Relaxed crystal structures

MgW2CN2 (R-3m), relaxed in r2SCAN:
{"group": "R-3m", "cell": {"a": 2.913, "c": 24.196}, "sites": [["Mg", "3a", 0, 0, 0], ["C", "3b", 0, 0, 0.5], ["W", "6c", 0, 0, 0.2237], ["N", "6c", 0, 0, 0.3889]]}

MgBeW2N4 (R3m), relaxed in r2SCAN:
{"group": "R3m", "cell": {"a": 2.887, "c": 31.049}, "sites": [["Mg", "3a", 0, 0, 0], ["Be", "3a", 0, 0, 0.1604], ["W", "3a", 0, 0, 0.4216], ["W", "3a", 0, 0, 0.5839], ["N", "3a", 0, 0, 0.7137], ["N", "3a", 0, 0, 0.7989], ["N", "3a", 0, 0, 0.2108], ["N", "3a", 0, 0, 0.2933]]}

MgW3N6 (R3m), relaxed in r2SCAN:
{"group": "R3m", "cell": {"a": 2.912, "c": 39.135}, "sites": [["Mg", "3a", 0, 0, 0], ["W", "3a", 0, 0, 0.7339], ["W", "3a", 0, 0, 0.1664], ["W", "3a", 0, 0, 0.2661], ["N", "3a", 0, 0, 0.3676], ["N", "3a", 0, 0, 0.4324], ["N", "3a", 0, 0, 0.4682], ["N", "3a", 0, 0, 0.5314], ["N", "3a", 0, 0, 0.5676], ["N", "3a", 0, 0, 0.6324]]}

MgW3CN4 (R3m), relaxed in r2SCAN:
{"group": "R3m", "cell": {"a": 2.915, "c": 35.917}, "sites": [["Mg", "3a", 0, 0, 0], ["W", "3a", 0, 0, 0.7404], ["W", "3a", 0, 0, 0.8182], ["W", "3a", 0, 0, 0.26], ["C", "3a", 0, 0, 0.446], ["N", "3a", 0, 0, 0.3707], ["N", "3a", 0, 0, 0.5198], ["N", "3a", 0, 0, 0.5587], ["N", "3a", 0, 0, 0.6293]]}

MgW2MoN6 (R3m), relaxed in r2SCAN:
{"group": "R3m", "cell": {"a": 2.911, "c": 39.083}, "sites": [["Mg", "3a", 0, 0, 0], ["W", "3a", 0, 0, 0.734], ["Mo", "3a", 0, 0, 0.1664], ["W", "3a", 0, 0, 0.266], ["N", "3a", 0, 0, 0.3677], ["N", "3a", 0, 0, 0.4326], ["N", "3a", 0, 0, 0.4682], ["N", "3a", 0, 0, 0.5314], ["N", "3a", 0, 0, 0.5674], ["N", "3a", 0, 0, 0.6323]]}

MgW2MoN6 (R3m), relaxed in PBEsol:
{"group": "R3m", "cell": {"a": 2.898, "c": 39.037}, "sites": [["Mg", "3a", 0, 0, 0], ["W", "3a", 0, 0, 0.7341], ["Mo", "3a", 0, 0, 0.1664], ["W", "3a", 0, 0, 0.2659], ["N", "3a", 0, 0, 0.3678], ["N", "3a", 0, 0, 0.4327], ["N", "3a", 0, 0, 0.4682], ["N", "3a", 0, 0, 0.5314], ["N", "3a", 0, 0, 0.5672], ["N", "3a", 0, 0, 0.6322]]}

MgW2MoN6 (P63/mmc), relaxed in r2SCAN:
{"group": "P6_3/mmc", "cell": {"a": 2.913, "c": 26.016}, "sites": [["Mg", "2a", 0, 0, 0], ["Mo", "2b", 0, 0, 0.25], ["W", "4f", "2/3", "1/3", 0.1012], ["N", "4f", "1/3", "2/3", 0.0516], ["N", "4f", "1/3", "2/3", 0.1491], ["N", "4f", "1/3", "2/3", 0.2025]]}

MgW2MoN6 (Cmcm), relaxed in r2SCAN:
{"group": "Cmcm", "cell": {"a": 8.723, "b": 5.052, "c": 10.723}, "sites": [["Mg", "4a", 0, 0, 0], ["Mo", "4c", 0, 0.3366, 0.25], ["W", "8g", 0.1704, 0.8236, 0.25], ["N", "8f", 0, 0.6787, 0.1388], ["N", "16h", 0.1601, 0.1532, 0.139]]}

MgW2MoN6 (P1), relaxed in r2SCAN:
{"group": "P1", "cell": {"a": 5.138, "b": 5.22, "c": 5.619, "alpha": 62.37, "beta": 89.38, "gamma": 60.52}, "sites": [["Mg", "1a", 0, 0, 0], ["W", "1a", 0.2312, 0.5589, 0.6452], ["W", "1a", 0.7423, 0.5606, 0.1391], ["Mo", "1a", 0.5096, 0.0248, 0.5062], ["N", "1a", 0.1008, 0.1102, 0.3345], ["N", "1a", 0.3123, 0.1171, 0.8176], ["N", "1a", 0.4196, 0.4858, 0.3231], ["N", "1a", 0.5655, 0.4945, 0.8346], ["N", "1a", 0.7759, 0.7662, 0.3228], ["N", "1a", 0.9141, 0.7551, 0.8175]]}
